Relaxed point defects in Ca3Mg2Cu2P4 (P-3m1)

Each is one defect in a periodic cell, named by the atoms that it adds and removes. Nearby atoms may have rearranged, and its site needn't be the most stable one. Unless it was free, the lattice is the bulk crystal's, which may come from another functional.

One interstitial H atom (Ca21Cu14HMg14P28, charge +1), loosely relaxed in r2SCAN:
78
Lattice="8.2085 7.1088 0 -2.0521 10.6631 0 0 0 14.8304" pbc="T T T"
H -0.005 2.368 0.45
P 0.005 2.37 1.93
P 2.062 5.925 1.948
P 6.171 5.921 1.949
P 0.002 9.474 1.944
P 4.102 9.484 1.945
P 2.055 13.042 1.947
P 6.151 13.025 1.943
Cu 4.136 4.743 1.956
Cu 0.014 4.767 1.992
Cu 2.066 8.282 1.952
Cu 6.135 8.267 1.994
Cu 0.048 11.819 1.984
Cu 4.097 11.847 1.956
Cu 6.174 15.37 1.957
Ca 2.13 3.591 3.906
Ca 0.012 7.121 3.905
Ca 4.095 7.103 3.905
Ca 2.066 10.651 3.906
Ca 6.091 10.701 3.907
Ca 4.11 14.216 3.904
Ca 6.165 17.69 3.907
P 0.003 4.731 5.638
P 6.165 8.296 5.641
P -0.007 11.851 5.642
P 4.113 4.744 5.688
P 2.053 8.294 5.684
P 4.098 11.85 5.689
P 6.16 15.394 5.688
Mg -0.001 2.37 6.467
Mg 2.048 5.923 6.488
Mg 6.161 5.929 6.489
Mg 0.001 9.483 6.49
Mg 4.108 9.474 6.488
Mg 2.043 13.033 6.49
Mg 6.16 13.025 6.489
Mg 0.002 4.734 8.343
Mg 6.163 8.296 8.343
Mg -0.004 11.85 8.344
Mg 4.106 4.741 8.354
Mg 2.053 8.293 8.351
Mg 4.104 11.847 8.354
Mg 6.16 15.401 8.355
P -0.001 2.37 9.14
P 2.046 5.921 9.148
P 6.157 5.93 9.149
P 0 9.485 9.15
P 4.109 9.475 9.148
P 2.046 13.031 9.149
P 6.161 13.028 9.149
Ca 2.038 3.553 10.941
Ca -0.004 7.112 10.935
Ca 4.096 7.111 10.934
Ca 8.203 7.119 10.942
Ca 2.047 10.663 10.933
Ca 6.159 10.659 10.941
Ca 4.098 14.219 10.93
P -0.003 4.733 12.915
P 4.107 4.741 12.875
Cu 2.039 5.935 12.868
Cu 6.141 5.933 12.866
P 2.049 8.293 12.876
P 6.156 8.295 12.912
Cu -0.009 9.488 12.868
Cu 4.088 9.486 12.866
P 4.096 11.85 12.874
P -0.008 11.851 12.917
Cu 2.039 13.039 12.865
Cu 6.142 13.042 12.865
P 6.154 15.396 12.875
Cu -0.015 2.377 12.956
Ca 2.133 3.602 14.805
Ca 0.006 7.104 14.816
Ca 4.106 7.115 14.818
Ca 2.048 10.659 14.815
Ca 6.072 10.71 14.805
Ca 4.104 14.217 14.814
Ca 6.157 17.676 14.805

One interstitial H atom (Ca21Cu14HMg14P28, charge -1), loosely relaxed in r2SCAN:
78
Lattice="8.2085 7.1088 0 -2.0521 10.6631 0 0 0 14.8304" pbc="T T T"
Ca 2.051 3.421 0.001
Ca 0.002 7.108 0.006
Ca 4.103 7.098 0.007
Ca 6.159 10.646 0.009
Ca -1.949 10.72 0
Ca 4.094 14.206 0.009
H -0.014 11.838 0.316
P 2.057 5.903 1.932
P 6.165 5.927 1.932
P 4.087 9.472 1.936
Cu 0.013 11.826 1.874
P 6.156 13.024 1.938
P -0.047 2.39 2.038
Cu 0.014 4.728 1.957
Cu 4.121 4.726 1.957
Cu 2.061 8.271 1.953
Cu 6.158 8.278 1.96
P -0.001 9.419 2.039
Cu 4.115 11.825 1.958
P 2.096 13.046 2.036
Cu 6.161 15.386 1.953
Ca 2.055 3.5 3.871
Ca 0.007 7.086 3.883
Ca 4.106 7.098 3.869
Ca -2.012 10.675 3.872
Ca 2.014 10.672 3.873
Ca 6.146 10.657 3.886
Ca 4.117 14.214 3.882
P -0.001 4.73 5.687
P 4.105 4.732 5.678
P 2.054 8.28 5.681
P 6.152 8.282 5.681
P -0.001 11.84 5.722
P 4.105 11.838 5.687
P 6.156 15.393 5.685
Mg -0.007 2.361 6.484
Mg 2.052 5.911 6.473
Mg 6.156 5.916 6.472
Mg 0 9.465 6.484
Mg 4.099 9.468 6.474
Mg 2.053 13.027 6.484
Mg 6.154 13.024 6.481
Mg -0.001 4.733 8.34
Mg 4.109 4.733 8.335
Mg 2.056 8.279 8.336
Mg 6.153 8.283 8.336
Mg 4.11 11.838 8.339
Mg 6.155 15.389 8.339
Mg 0.001 11.838 8.366
P -0.014 2.367 9.139
P 2.055 5.916 9.143
P 6.153 5.915 9.144
P 0 9.453 9.137
P 4.105 9.466 9.143
P 2.064 13.032 9.137
P 6.156 13.023 9.152
Ca 2.05 3.556 10.916
Ca 2.058 10.648 10.915
Ca 6.143 17.758 10.917
Ca 0 7.089 10.95
Ca 4.1 7.1 10.963
Ca 6.14 10.657 10.95
Ca 4.107 14.219 10.951
P 0.004 11.834 12.604
Cu -0.01 2.365 12.819
Cu -0.01 9.481 12.814
Cu 2.037 13.03 12.819
P 0 4.722 12.876
P 4.107 4.724 12.886
Cu 2.042 5.905 12.901
Cu 6.159 5.93 12.904
P 2.044 8.28 12.873
P 6.156 8.285 12.885
Cu 4.076 9.486 12.901
P 4.097 11.841 12.877
Cu 6.144 13.031 12.885
P 6.163 15.396 12.882
Ca 1.941 10.716 14.828

One interstitial H atom (Ca21Cu14HMg14P28, atomic moments summing to 0.7 μB), loosely relaxed in r2SCAN:
78
Lattice="8.2085 7.1088 0 -2.0521 10.6631 0 0 0 14.8304" pbc="T T T"
Ca 6.16 10.645 0
Ca 4.094 14.206 0.001
H -0.009 11.837 0.321
P 2.059 5.899 1.929
P 6.167 5.922 1.93
P 4.091 9.468 1.934
Cu 0.002 11.836 1.877
P 6.161 13.02 1.935
P -0.045 2.386 2.033
Cu 0.006 4.736 1.958
Cu 4.111 4.734 1.959
Cu 2.054 8.278 1.955
Cu 6.149 8.285 1.962
P 0.001 9.412 2.037
Cu 4.109 11.833 1.959
P 2.1 13.044 2.032
Cu 6.153 15.395 1.955
Ca 2.054 3.499 3.895
Ca 0.006 7.088 3.91
Ca 4.106 7.099 3.895
Ca -2.013 10.675 3.897
Ca 2.015 10.672 3.898
Ca 6.149 10.656 3.911
Ca 4.114 14.214 3.908
P 0 4.73 5.686
P 4.104 4.732 5.677
P 2.055 8.281 5.68
P 6.154 8.281 5.68
P -0.001 11.839 5.722
P 4.105 11.837 5.685
P 6.155 15.393 5.684
Mg -0.007 2.361 6.49
Mg 2.052 5.911 6.479
Mg 6.155 5.916 6.478
Mg 0 9.464 6.49
Mg 4.1 9.468 6.479
Mg 2.054 13.027 6.489
Mg 6.155 13.024 6.486
Mg 0 4.733 8.339
Mg 4.109 4.734 8.334
Mg 2.056 8.279 8.335
Mg 6.152 8.283 8.335
Mg 4.11 11.838 8.337
Mg 6.156 15.389 8.338
Mg 0.001 11.838 8.364
P -0.014 2.367 9.141
P 2.055 5.915 9.145
P 6.154 5.915 9.145
P 0.001 9.453 9.139
P 4.104 9.466 9.144
P 2.065 13.032 9.139
P 6.156 13.023 9.153
Ca 2.05 3.554 10.897
Ca 0.001 7.089 10.931
Ca 4.1 7.1 10.943
Ca 2.057 10.649 10.897
Ca 6.14 10.657 10.93
Ca 4.107 14.219 10.931
Ca 6.145 17.758 10.897
P 0.001 11.838 12.609
Cu -0.006 2.359 12.813
Cu -0.005 9.475 12.811
Cu 2.044 13.023 12.815
P -0.003 4.725 12.878
P 4.107 4.727 12.888
Cu 2.048 5.898 12.896
Cu 6.166 5.925 12.899
P 2.041 8.283 12.879
P 6.153 8.288 12.888
Cu 4.081 9.48 12.897
P 4.095 11.844 12.882
Cu 6.15 13.024 12.879
P 6.161 15.399 12.883
Ca 2.05 3.419 14.821
Ca 0.003 7.108 14.827
Ca 4.103 7.098 14.829
Ca -1.95 10.721 14.823
Ca 1.939 10.717 14.822

Na in place of one Ca atom (Ca47Cu32Mg32NaP64, charge -1), relaxed in r2SCAN:
176
Lattice="0 0 14.8304 16.417 0 0 8.2085 14.2175 0" pbc="T T T"
Ca 0 0 0.028
Ca 4.087 -0.001 0.005
Ca 12.33 0 0.006
Ca 2.044 3.54 0.005
Ca 6.15 3.55 0.004
Ca 10.267 3.549 0.004
Ca 14.373 3.539 0.006
Ca 4.103 7.109 0.003
Ca 8.208 7.115 0.003
Ca 12.313 7.108 0.003
Ca 16.417 7.105 0
Ca 6.165 10.677 0.006
Ca 10.252 10.677 0.005
Ca 14.362 10.664 0
Ca 18.472 10.664 0
Ca 16.417 14.216 0.003
P 4.101 2.366 1.948
P 8.208 2.366 1.942
P 12.315 2.365 1.95
P 16.417 2.382 1.895
Cu 16.42 4.736 1.938
P 6.155 5.921 1.941
P 10.26 5.921 1.941
P 14.364 5.923 1.941
P 18.468 5.923 1.941
P 12.313 9.474 1.942
P 16.416 9.475 1.94
P 20.518 9.474 1.941
Cu 12.315 11.844 1.938
Cu 20.524 11.844 1.938
P 10.273 13.022 1.893
P 14.366 13.028 1.94
P 18.467 13.029 1.94
P 22.56 13.022 1.893
Cu 2.035 1.171 1.957
Cu 6.155 1.179 1.956
Cu 10.267 1.179 1.956
Cu 14.389 1.168 1.961
Cu 4.103 4.734 1.956
Cu 8.211 4.735 1.951
Cu 12.319 4.733 1.956
Cu 6.159 8.294 1.956
Cu 10.263 8.293 1.956
Cu 14.367 8.29 1.952
Cu 18.472 8.29 1.952
P 8.208 9.478 1.951
Cu 16.419 11.844 1.952
Cu 8.212 11.865 1.956
Ca 4.072 0.002 3.879
Ca 8.209 -0.001 3.881
Ca 12.347 0.001 3.879
Ca 2.039 3.522 3.879
Ca 10.266 3.55 3.883
Ca 14.379 3.522 3.879
Ca 6.152 3.55 3.883
Ca 4.105 7.107 3.881
Ca 8.209 7.113 3.883
Ca 12.313 7.107 3.881
Ca 16.417 7.097 3.876
Ca 6.177 10.689 3.879
Ca 10.241 10.689 3.88
Ca 14.356 10.667 3.876
Ca 18.478 10.667 3.876
Na 8.222 14.212 3.893
P 2.081 1.199 5.694
P 6.161 1.182 5.674
P 10.257 1.182 5.674
P 14.338 1.199 5.693
P 4.106 4.742 5.674
P 8.209 4.738 5.676
P 12.312 4.742 5.673
P 16.417 4.727 5.672
P 6.154 8.289 5.674
P 10.264 8.288 5.674
P 14.365 8.292 5.671
P 18.47 8.292 5.671
P 8.209 11.814 5.695
P 16.417 11.847 5.671
P 12.304 11.852 5.672
P 20.531 11.852 5.672
Mg 16.418 2.331 6.449
Mg 22.606 13.05 6.449
Mg 4.113 2.373 6.484
Mg 8.209 2.367 6.477
Mg 12.306 2.373 6.483
Mg 6.155 5.924 6.477
Mg 10.263 5.923 6.477
Mg 14.368 5.918 6.471
Mg 18.467 5.919 6.471
Mg 8.209 9.468 6.484
Mg 12.311 9.481 6.471
Mg 16.417 9.478 6.472
Mg 20.524 9.482 6.471
Mg 10.229 13.05 6.45
Mg 14.36 13.032 6.471
Mg 18.475 13.032 6.471
Mg 2.06 1.189 8.333
Mg 6.156 1.185 8.346
Mg 10.259 1.185 8.345
Mg 14.356 1.189 8.332
Mg 4.104 4.739 8.346
Mg 8.208 4.739 8.345
Mg 12.311 4.739 8.345
Mg 16.416 4.723 8.334
Mg 6.155 8.292 8.346
Mg 10.259 8.292 8.345
Mg 14.362 8.292 8.339
Mg 18.47 8.292 8.339
Mg 8.207 11.837 8.333
Mg 16.416 11.85 8.339
Mg 12.298 11.855 8.335
Mg 20.534 11.856 8.334
P 16.416 2.366 9.15
P 14.366 5.923 9.144
P 18.467 5.923 9.144
P 12.311 9.48 9.144
P 16.416 9.479 9.146
P 20.521 9.481 9.144
P 14.362 13.032 9.144
P 18.47 13.033 9.144
P 22.576 13.034 9.15
P 4.111 2.374 9.163
P 8.208 2.37 9.152
P 12.304 2.374 9.162
P 6.156 5.923 9.152
P 10.259 5.923 9.152
P 8.208 9.469 9.163
P 10.256 13.034 9.151
Ca -0.001 0 10.939
Ca 8.208 0 10.946
Ca 14.369 3.549 10.943
Ca 18.463 3.549 10.943
Ca 6.155 3.554 10.95
Ca 10.26 3.554 10.95
Ca 4.103 7.109 10.946
Ca 8.208 7.109 10.95
Ca 12.312 7.109 10.946
Ca 16.416 7.104 10.941
Ca 10.257 10.67 10.943
Ca 14.359 10.666 10.941
Ca 18.473 10.666 10.941
Ca 22.575 10.671 10.944
Ca 12.304 14.215 10.944
Ca 20.528 14.216 10.944
P 2.053 1.187 12.873
P 6.157 1.186 12.887
P 10.261 1.186 12.887
P 14.364 1.187 12.873
Cu 4.1 2.372 12.876
Cu 8.206 2.371 12.882
Cu 12.311 2.372 12.876
Cu 16.414 2.369 12.878
P 4.104 4.742 12.887
P 8.209 4.741 12.891
P 12.314 4.741 12.888
P 16.417 4.744 12.876
Cu 6.153 5.927 12.882
Cu 10.258 5.926 12.882
Cu 14.362 5.925 12.878
Cu 18.466 5.925 12.878
P 6.156 8.295 12.887
P 10.262 8.295 12.887
P 14.365 8.295 12.882
P 18.469 8.295 12.882
Cu 8.205 9.482 12.876
Cu 12.309 9.481 12.878
Cu 16.414 9.481 12.875
Cu 20.519 9.481 12.878
P 8.209 11.848 12.873
P 12.316 11.848 12.876
P 16.418 11.849 12.882
P 20.519 11.848 12.876
Cu 10.255 13.036 12.878
Cu 14.361 13.036 12.878
Cu 18.468 13.036 12.878
Cu 22.573 13.036 12.878

Si in place of one P atom (Ca48Cu32Mg32P63Si, charge -1), relaxed in r2SCAN:
176
Lattice="0 0 14.8304 16.417 0 0 8.2085 14.2175 0" pbc="T T T"
Ca 4.09 0.008 0.007
Ca 8.208 0.001 0.003
Ca 12.327 0.008 0.007
Ca 16.417 0.004 0.013
Ca 6.15 3.548 0.006
Ca 10.267 3.548 0.006
Ca 14.37 3.551 0.014
Ca 18.464 3.551 0.014
Ca 8.208 7.108 0.002
Ca 12.32 7.106 0.006
Ca 16.417 7.094 0.007
Ca 20.514 7.105 0.006
Ca 10.262 10.67 0.006
Ca 14.364 10.663 0.003
Ca 18.47 10.663 0.003
Ca 22.572 10.67 0.006
Cu 2.056 1.177 1.95
Cu 14.366 1.173 1.949
P 4.127 2.359 1.944
P 8.208 2.363 1.944
P 12.289 2.358 1.944
Si 16.418 2.367 1.919
Cu 16.423 4.743 1.95
P 6.158 5.921 1.944
P 10.257 5.921 1.944
P 14.357 5.946 1.945
P 18.475 5.947 1.944
P 8.208 9.47 1.943
P 12.314 9.476 1.943
P 16.417 9.479 1.944
P 20.52 9.476 1.944
P 10.278 13.01 1.945
P 14.367 13.028 1.944
P 18.467 13.027 1.943
P 22.556 13.01 1.945
Cu 6.167 1.178 1.953
Cu 10.255 1.177 1.952
Cu 4.106 4.734 1.953
Cu 8.211 4.732 1.952
Cu 12.316 4.734 1.954
Cu 6.158 8.289 1.952
Cu 10.266 8.289 1.952
Cu 14.366 8.3 1.952
Cu 18.476 8.3 1.952
Cu 8.212 11.841 1.954
Cu 12.322 11.837 1.953
Cu 16.42 11.844 1.952
Cu 20.518 11.836 1.952
Ca 4.093 0.005 3.877
Ca 8.209 0 3.882
Ca 12.325 0.005 3.877
Ca 16.418 0.013 3.868
Ca 6.152 3.549 3.879
Ca 10.267 3.548 3.879
Ca 14.38 3.545 3.868
Ca 18.456 3.545 3.867
Ca 8.209 7.107 3.882
Ca 12.319 7.105 3.88
Ca 16.418 7.095 3.878
Ca 20.516 7.104 3.88
Ca 10.262 10.667 3.88
Ca 14.365 10.662 3.883
Ca 18.471 10.662 3.883
Ca 22.574 10.667 3.88
P 2.059 1.179 5.7
P 6.158 1.184 5.68
P 10.26 1.184 5.68
P 14.359 1.18 5.7
P 4.106 4.738 5.68
P 8.209 4.739 5.678
P 12.314 4.738 5.68
P 16.418 4.745 5.699
P 6.158 8.292 5.678
P 10.26 8.291 5.678
P 14.365 8.293 5.68
P 18.47 8.293 5.68
P 8.208 11.845 5.681
P 12.313 11.846 5.68
P 16.417 11.847 5.68
P 20.521 11.846 5.68
Mg 4.104 2.369 6.483
Mg 8.209 2.37 6.48
Mg 12.314 2.37 6.483
Mg 16.418 2.369 6.472
Mg 6.155 5.922 6.479
Mg 10.263 5.922 6.479
Mg 14.366 5.922 6.483
Mg 18.471 5.922 6.483
Mg 8.209 9.479 6.48
Mg 12.313 9.477 6.481
Mg 16.418 9.476 6.481
Mg 20.522 9.477 6.481
Mg 10.259 13.032 6.484
Mg 14.363 13.033 6.481
Mg 18.471 13.033 6.481
Mg 22.575 13.033 6.483
Mg 6.154 1.186 8.349
Mg 10.261 1.187 8.349
Mg 4.103 4.739 8.349
Mg 8.208 4.739 8.348
Mg 12.312 4.74 8.349
Mg 6.155 8.293 8.348
Mg 10.26 8.293 8.348
Mg 14.364 8.292 8.349
Mg 18.469 8.292 8.349
Mg 8.207 11.847 8.349
Mg 12.31 11.848 8.349
Mg 16.416 11.848 8.349
Mg 20.522 11.848 8.349
Mg 2.052 1.183 8.35
Mg 14.362 1.184 8.35
Mg 16.416 4.741 8.35
P 16.416 2.37 9.149
P 4.106 2.372 9.156
P 8.208 2.37 9.154
P 12.308 2.373 9.156
P 6.157 5.925 9.153
P 10.258 5.926 9.153
P 14.36 5.926 9.156
P 18.472 5.926 9.156
P 8.208 9.476 9.153
P 12.312 9.479 9.153
P 16.416 9.479 9.153
P 20.521 9.479 9.153
P 10.259 13.028 9.156
P 14.364 13.033 9.153
P 18.468 13.033 9.153
P 22.573 13.029 9.156
Ca 4.099 0.003 10.947
Ca 8.207 0.002 10.95
Ca 12.315 0.004 10.947
Ca 16.416 7.105 10.947
Ca 14.363 10.663 10.95
Ca 18.469 10.664 10.95
Ca 16.415 0.014 10.953
Ca 14.376 3.548 10.954
Ca 18.456 3.548 10.953
Ca 6.152 3.555 10.951
Ca 10.262 3.556 10.951
Ca 4.102 7.107 10.95
Ca 8.207 7.109 10.951
Ca 12.313 7.107 10.95
Ca 6.156 10.666 10.95
Ca 10.257 10.665 10.95
P 2.061 1.181 12.852
P 6.158 1.187 12.885
P 10.259 1.187 12.885
P 14.356 1.182 12.852
Cu 4.1 2.373 12.877
Cu 8.205 2.374 12.882
Cu 12.31 2.374 12.877
Cu 16.413 2.372 12.914
P 4.105 4.742 12.883
P 8.208 4.742 12.89
P 12.311 4.743 12.883
P 16.417 4.752 12.852
Cu 6.152 5.927 12.883
Cu 10.257 5.927 12.883
Cu 14.361 5.928 12.877
Cu 18.465 5.927 12.877
P 6.156 8.295 12.889
P 10.26 8.296 12.889
P 14.365 8.298 12.886
P 18.469 8.298 12.886
Cu 8.205 9.482 12.883
Cu 12.309 9.482 12.882
Cu 16.413 9.481 12.883
Cu 20.518 9.481 12.882
P 8.208 11.848 12.884
P 12.314 11.849 12.885
P 20.52 11.849 12.885
P 16.417 11.851 12.887
Cu 10.257 13.035 12.876
Cu 14.36 13.037 12.883
Cu 18.467 13.037 12.883
Cu 22.57 13.036 12.877

Si in place of one P atom (Ca48Cu32Mg32P63Si, atomic moments summing to 0.7 μB), relaxed in r2SCAN:
176
Lattice="0 0 14.8304 16.417 0 0 8.2085 14.2175 0" pbc="T T T"
Ca 4.102 -0.001 0
Ca 12.319 0.001 0.001
Ca 6.159 3.548 0.001
Ca 10.263 3.548 0.002
Ca 2.061 3.554 0
Ca 14.359 3.556 0
Ca 4.106 7.105 0
Ca 8.212 7.104 0
Ca 12.316 7.105 -0.001
Ca 6.158 10.659 0
Ca 10.265 10.659 -0.001
Ca 18.471 10.66 -0.001
Ca 8.212 14.208 0.003
Ca 16.419 14.213 0.001
P 4.128 2.351 1.947
P 8.21 2.358 1.947
P 12.289 2.353 1.947
Si 16.42 2.362 1.917
P 6.161 5.916 1.948
P 10.26 5.915 1.947
P 14.359 5.933 1.947
P 18.476 5.932 1.946
P 8.212 9.465 1.948
P 12.312 9.467 1.946
P 16.418 9.467 1.946
P 20.523 9.467 1.947
P 10.274 13.006 1.947
P 14.366 13.019 1.947
P 18.469 13.017 1.946
P 22.563 13.008 1.947
Cu 2.065 1.193 1.951
Cu 6.17 1.186 1.956
Cu 10.253 1.184 1.955
Cu 14.368 1.197 1.95
Cu 4.109 4.744 1.956
Cu 8.212 4.74 1.955
Cu 12.315 4.746 1.956
Cu 16.422 4.759 1.951
Cu 6.159 8.297 1.955
Cu 10.266 8.296 1.954
Cu 14.364 8.31 1.954
Cu 18.477 8.31 1.955
Cu 8.213 11.848 1.957
Cu 12.319 11.847 1.954
Cu 16.419 11.85 1.954
Cu 20.521 11.847 1.955
Ca 4.102 0 3.895
Ca 12.319 0.001 3.894
Ca 16.419 0.007 3.889
Ca 2.047 3.548 3.892
Ca 6.16 3.549 3.896
Ca 10.262 3.55 3.896
Ca 14.371 3.55 3.891
Ca 4.106 7.107 3.897
Ca 8.212 7.104 3.897
Ca 12.315 7.107 3.897
Ca 16.419 7.104 3.897
Ca 6.158 10.659 3.896
Ca 10.265 10.658 3.897
Ca 14.366 10.659 3.897
Ca 18.47 10.66 3.896
Ca 16.419 14.213 3.895
P 2.06 1.178 5.698
P 6.159 1.182 5.682
P 10.26 1.182 5.682
P 14.359 1.178 5.698
P 4.109 4.738 5.682
P 8.21 4.737 5.682
P 12.311 4.739 5.683
P 16.418 4.746 5.697
P 6.159 8.29 5.682
P 10.262 8.289 5.683
P 14.364 8.292 5.682
P 18.471 8.292 5.682
P 8.211 11.841 5.682
P 12.315 11.842 5.681
P 16.417 11.844 5.68
P 20.521 11.842 5.681
Mg 4.107 2.369 6.488
Mg 8.21 2.368 6.484
Mg 12.313 2.369 6.488
Mg 16.418 2.367 6.478
Mg 6.159 5.921 6.484
Mg 10.262 5.921 6.484
Mg 14.364 5.922 6.487
Mg 18.473 5.922 6.488
Mg 8.211 9.475 6.484
Mg 12.314 9.475 6.484
Mg 16.418 9.474 6.483
Mg 20.524 9.474 6.484
Mg 10.262 13.028 6.488
Mg 14.366 13.03 6.483
Mg 18.471 13.03 6.483
Mg 22.576 13.028 6.488
Mg 16.419 11.845 8.35
Mg 2.056 1.181 8.351
Mg 6.159 1.183 8.352
Mg 10.262 1.182 8.352
Mg 14.365 1.181 8.351
Mg 4.107 4.738 8.353
Mg 8.211 4.737 8.352
Mg 12.314 4.737 8.353
Mg 16.419 4.739 8.35
Mg 6.159 8.291 8.352
Mg 10.263 8.291 8.352
Mg 14.366 8.291 8.351
Mg 18.471 8.292 8.352
Mg 8.211 11.844 8.353
Mg 12.315 11.844 8.351
Mg 20.524 11.844 8.352
P 4.111 2.37 9.156
P 8.212 2.369 9.154
P 12.311 2.37 9.156
P 16.419 2.368 9.152
P 6.161 5.924 9.154
P 10.262 5.923 9.154
P 14.363 5.925 9.155
P 18.475 5.925 9.155
P 8.212 9.473 9.154
P 12.315 9.475 9.153
P 16.418 9.478 9.152
P 20.524 9.476 9.154
P 10.264 13.026 9.155
P 14.368 13.029 9.152
P 18.47 13.029 9.152
P 22.576 13.025 9.156
Ca 0.003 0.007 10.944
Ca 14.375 3.549 10.944
Ca 18.462 3.547 10.944
Ca 6.159 3.554 10.941
Ca 10.262 3.554 10.941
Ca 4.108 7.106 10.941
Ca 8.212 7.106 10.942
Ca 12.313 7.106 10.941
Ca 16.418 7.106 10.936
Ca 6.16 10.658 10.941
Ca 10.263 10.658 10.941
Ca 14.366 10.66 10.939
Ca 18.471 10.66 10.94
Ca 12.314 14.215 10.936
Ca 16.419 14.214 10.94
Ca 20.523 14.215 10.936
P 2.065 1.181 12.859
P 6.162 1.185 12.886
P 10.26 1.185 12.886
P 14.358 1.181 12.859
Cu 4.109 2.362 12.871
Cu 8.21 2.363 12.88
Cu 12.312 2.362 12.871
Cu 16.419 2.363 12.909
P 4.11 4.743 12.888
P 8.212 4.741 12.89
P 12.312 4.743 12.887
P 16.42 4.753 12.862
Cu 6.16 5.916 12.881
Cu 10.262 5.916 12.881
Cu 14.366 5.919 12.872
Cu 18.472 5.919 12.872
P 6.16 8.294 12.889
P 10.264 8.294 12.889
P 14.366 8.297 12.886
P 18.472 8.298 12.886
Cu 8.211 9.469 12.88
Cu 12.314 9.47 12.88
Cu 16.419 9.469 12.88
Cu 20.524 9.47 12.88
P 8.212 11.846 12.887
P 12.318 11.846 12.887
P 16.419 11.849 12.887
P 20.522 11.847 12.888
Cu 10.265 13.024 12.872
Cu 14.366 13.026 12.88
Cu 18.472 13.026 12.881
Cu 22.574 13.024 12.872
Ca 16.419 7.104 14.829
Ca 14.367 10.66 14.829

One Mg vacancy (Ca21Cu14Mg13P28), relaxed in r2SCAN:
76
Lattice="-8.2085 -7.1088 0 10.2606 -3.5544 0 -18.4691 -3.5544 14.8267" pbc="T T T"
Ca 2.053 -10.647 0.001
Ca -4.103 -7.108 0.007
Ca 0.014 -7.118 0.001
Ca 4.09 -7.116 0.001
Ca -2.052 -3.554 0.01
Ca 2.051 -3.554 0.007
Ca 6.157 -3.556 0.007
P -6.158 -8.293 1.939
P -2.051 -8.292 1.939
P 2.052 -8.294 1.931
P -4.101 -4.74 1.942
P -0.001 -4.736 1.942
P 4.105 -4.741 1.939
P -2.055 -1.188 1.942
Cu -4.104 -9.478 1.975
Cu -0.001 -9.48 1.98
Cu -6.155 -5.924 1.98
Cu -2.039 -5.93 1.987
Cu 2.051 -5.923 1.98
Cu -4.116 -2.378 1.987
Cu -0.002 -2.355 1.987
Ca -2.046 -10.665 3.964
Ca -4.106 -7.103 3.964
Ca 0.07 -7.148 4.029
Ca -8.21 -7.028 4.029
Ca -6.225 -3.596 4.029
Ca -2.052 -3.554 3.957
Ca 2.048 -3.559 3.964
P -10.267 -5.926 5.639
P -6.151 -5.928 5.639
P 2.053 -5.917 5.639
P -8.222 -9.457 5.67
P -4.104 -9.478 5.666
P -2.027 -5.923 5.67
P -4.116 -2.392 5.67
Mg -14.405 -8.301 6.465
Mg -10.292 -8.253 6.466
Mg -6.143 -8.255 6.465
Mg -2.025 -8.325 6.465
Mg -4.124 -4.786 6.466
Mg 0.051 -4.733 6.466
Mg -16.417 -9.714 8.213
Mg -10.057 -5.807 8.213
Mg -6.36 -5.806 8.213
Mg -12.312 -9.48 8.318
Mg -8.21 -9.478 8.318
Mg -14.365 -5.924 8.32
Mg -2.051 -5.922 8.318
P -18.44 -8.318 9.121
P -14.395 -8.318 9.12
P -10.254 -8.256 9.121
P -6.162 -8.255 9.12
P -12.276 -4.753 9.12
P -4.14 -4.752 9.121
P -8.208 -4.739 9.487
Ca -16.417 -7.13 10.841
Ca -12.294 -7.098 10.841
Ca -14.383 -3.544 10.841
Ca -10.261 -10.663 10.85
Ca -18.504 -10.644 10.904
Ca -14.331 -10.642 10.904
Ca -8.208 -7.149 10.904
Cu -16.417 -11.848 12.788
P -14.351 -13.042 12.912
Cu -12.307 -11.851 12.866
P -20.524 -9.475 12.88
P -16.416 -9.461 12.912
P -12.309 -9.478 12.88
Cu -18.469 -8.287 12.866
Cu -14.361 -8.284 12.86
Cu -10.266 -8.297 12.866
P -18.471 -5.928 12.88
P -14.365 -5.924 12.867
P -10.276 -5.931 12.912
Cu -16.411 -4.748 12.86
Cu -12.323 -4.74 12.86

One interstitial N atom (Ca21Cu14Mg14NP28, charge -3), relaxed in r2SCAN:
78
Lattice="8.2085 7.1088 0 -2.0521 10.6631 0 0 0 14.8267" pbc="T T T"
Ca 2.035 3.52 0
Ca -0.023 7.145 -0.001
Ca -2.045 10.656 -0.001
Ca 4.126 14.253 0.002
P 0.002 2.387 1.89
Cu 0.013 4.736 1.911
Cu 4.11 4.733 1.911
P 2.053 5.925 1.936
P 6.139 5.923 1.892
Cu 2.064 8.281 1.915
P 0.015 9.467 1.893
P 4.085 9.491 1.885
Cu 4.111 11.84 1.905
P 2.069 13.045 1.878
P 6.158 13.008 1.878
Cu 6.14 8.305 2
Cu 0.039 11.849 2.02
Cu 6.168 15.36 2.045
Ca 8.203 7.118 3.72
Ca 2.068 3.631 3.885
Ca 0.072 7.054 3.889
Ca 4.047 7.081 3.89
Ca 2.121 10.613 3.882
Ca 6.169 10.732 3.888
Ca 4.024 14.177 3.876
P 6.055 8.348 5.331
P 0.102 11.907 5.282
P 6.153 15.286 5.254
P 0.014 4.621 5.747
P 4.105 11.849 5.69
P 4.203 4.811 5.752
P 1.932 8.349 5.76
Mg -0.4 9.699 6.337
Mg 0.014 1.917 6.377
Mg 6.554 6.131 6.37
Mg 2.051 5.927 6.511
Mg 4.139 9.422 6.48
Mg 1.973 13.022 6.467
Mg 6.184 13.113 6.46
N -2.033 10.643 7.41
Mg -0.03 4.674 8.349
Mg 4.106 11.853 8.314
Mg 4.176 4.747 8.354
Mg 6.544 8.066 8.441
Mg 1.995 8.362 8.366
Mg -0.379 11.602 8.466
Mg 6.17 15.859 8.479
P 2.049 5.925 9.134
P 4.21 9.434 9.079
P 1.949 12.959 9.069
P 6.143 13.163 9.066
P -0.002 2.482 9.51
P 6.053 5.868 9.521
P 0.101 9.423 9.579
Ca 2.115 3.586 10.941
Ca -0.013 7.02 10.947
Ca 4.037 7.158 10.939
Ca 2.128 10.703 10.944
Ca 6.096 10.71 10.929
Ca 4.088 14.15 10.938
Ca 8.194 7.119 11.106
Cu -0.012 2.409 12.814
Cu 6.117 5.924 12.813
Cu 0.019 9.467 12.782
P 4.086 4.728 12.941
P -0.002 4.759 12.942
Cu 2.045 5.929 12.92
P 2.075 8.278 12.948
P 6.142 8.307 12.935
Cu 4.095 9.492 12.91
P 4.106 11.849 12.888
P 0.015 11.854 12.934
Cu 2.047 13.044 12.913
Cu 6.142 13.037 12.913
P 6.151 15.385 12.934
Ca 4.139 7.112 14.825
Ca 6.174 10.637 14.824
Ca 2.01 10.657 14.822
